Relaxed surfaces of WPt2Ni9 (Immm)

Miller indices refer to the conventional cell with roughly a = 10.9 Å, b = 7.1 Å, c = 3.6 Å. A slab's termination, or an adsorbate's site, needn't be the most stable one. Unless it was free, the lattice is the bulk crystal's, which may come from another functional.

A (100) slab (18 Ni, 4 Pt and 2 W atoms, net moment 9.8 μB), relaxed in r2SCAN:
24
Lattice="3.6208 0 0 0 7.1634 0 0 0 23.9179" pbc="T T F"
Pt 0 3.582 7.316
Ni 1.81 1.65 7.571
Ni 1.81 5.514 7.571
Ni 0 0 7.664
W 1.81 3.582 9.12
Ni 0 1.724 9.243
Ni 0 5.439 9.243
Ni 1.81 0 9.312
Ni 0 0 10.98
Ni 1.81 1.761 11.042
Pt 0 3.582 11.03
Ni 1.81 5.403 11.042
Pt 1.81 0 12.888
Ni 0 1.821 12.876
Ni 1.81 3.582 12.938
Ni 0 5.342 12.876
Ni 0 3.582 14.606
Ni 1.81 1.857 14.675
Ni 1.81 5.306 14.675
W 0 0 14.798
Ni 0 1.932 16.347
Ni 1.81 3.582 16.254
Ni 0 5.232 16.347
Pt 1.81 0 16.602

A (100) slab with H2O added as an adsorbate (2 H, 36 Ni, 1 O, 8 Pt and 4 W atoms, net moment 19.4 μB), relaxed in r2SCAN with the first 24 atoms held:
51
Lattice="-7.2416 0 0 -3.6208 -7.1634 0 0 0 23.9179" pbc="T T F"
Pt -7.242 -3.582 6.066
Pt -3.621 -3.582 6.066
Ni -9.052 -5.514 6.321
Ni -5.431 -5.514 6.321
Ni -5.431 -1.65 6.321
Ni -1.81 -1.65 6.321
Ni -3.621 0 6.414
Ni 0 0 6.414
W -5.431 -3.582 7.87
W -1.81 -3.582 7.87
Ni -7.242 -5.439 7.993
Ni -3.621 -5.439 7.993
Ni -7.242 -1.724 7.993
Ni -3.621 -1.724 7.993
Ni -5.431 0 8.062
Ni -1.81 0 8.062
Ni -3.621 0 9.73
Ni 0 0 9.73
Ni -9.052 -5.403 9.792
Ni -5.431 -5.403 9.792
Pt -7.242 -3.582 9.78
Pt -3.621 -3.582 9.78
Ni -5.431 -1.761 9.792
Ni -1.81 -1.761 9.792
Pt -9.052 -7.16 11.636
Ni -7.244 -5.339 11.631
Ni -3.62 -5.339 11.63
Ni -7.244 -1.825 11.629
Ni -3.619 -1.828 11.63
Pt -1.811 -0.002 11.636
Ni -9.051 -3.587 11.691
Ni -5.43 -3.582 11.689
Ni -9.054 -5.298 13.448
Ni -5.431 -5.3 13.413
Ni -7.262 -3.581 13.371
Ni -3.596 -3.582 13.381
Ni -5.43 -1.86 13.413
Ni -1.813 -1.88 13.419
W -3.622 -7.162 13.538
W -3.621 -0.005 13.539
Ni -5.438 -3.585 14.986
Ni -7.214 -5.263 15.076
Ni -3.654 -5.258 15.086
Ni -7.218 -1.911 15.082
Ni -3.65 -1.908 15.095
Ni -1.815 -3.535 15.157
Pt -1.811 -0.031 15.349
Pt -9.054 -7.153 15.36
H -8.9 -4.965 17.138
O -8.985 -3.992 17.179
H -8.158 -3.665 17.559

A (100) slab with NH3 added as an adsorbate (3 H, 1 N, 36 Ni, 8 Pt and 4 W atoms, net moment 19.3 μB), relaxed in r2SCAN with the first 24 atoms held:
52
Lattice="-7.2416 0 0 -3.6208 -7.1634 0 0 0 23.9179" pbc="T T F"
Pt -7.242 -3.582 6.066
Pt -3.621 -3.582 6.066
Ni -9.052 -5.514 6.321
Ni -5.431 -5.514 6.321
Ni -5.431 -1.65 6.321
Ni -1.81 -1.65 6.321
Ni -3.621 0 6.414
Ni 0 0 6.414
W -5.431 -3.582 7.87
W -1.81 -3.582 7.87
Ni -7.242 -5.439 7.993
Ni -3.621 -5.439 7.993
Ni -7.242 -1.724 7.993
Ni -3.621 -1.724 7.993
Ni -5.431 0 8.062
Ni -1.81 0 8.062
Ni -3.621 0 9.73
Ni 0 0 9.73
Ni -9.052 -5.403 9.792
Ni -5.431 -5.403 9.792
Pt -7.242 -3.582 9.78
Pt -3.621 -3.582 9.78
Ni -5.431 -1.761 9.792
Ni -1.81 -1.761 9.792
Pt -9.052 -7.162 11.635
Ni -7.244 -5.337 11.63
Ni -3.619 -5.338 11.63
Ni -7.244 -1.827 11.631
Ni -3.619 -1.827 11.631
Pt -1.811 -0.001 11.635
Ni -5.431 -3.582 11.688
Ni -1.81 -3.583 11.691
Ni -9.052 -5.292 13.431
Ni -5.432 -5.3 13.416
Ni -7.268 -3.583 13.379
Ni -3.594 -3.583 13.379
Ni -5.432 -1.865 13.414
Ni -1.811 -1.874 13.426
W -3.621 -0.001 13.536
W 0 0 13.536
Ni -5.432 -3.583 14.991
Ni -7.222 -5.256 15.081
Ni -3.641 -5.255 15.081
Ni -7.222 -1.908 15.08
Ni -3.642 -1.909 15.08
Ni -1.808 -3.576 15.187
Pt -9.053 -7.153 15.351
Pt -1.811 -0.015 15.35
N -9.018 -3.598 17.195
H -9.438 -4.455 17.543
H -8.065 -3.55 17.543
H -2.286 -2.801 17.565
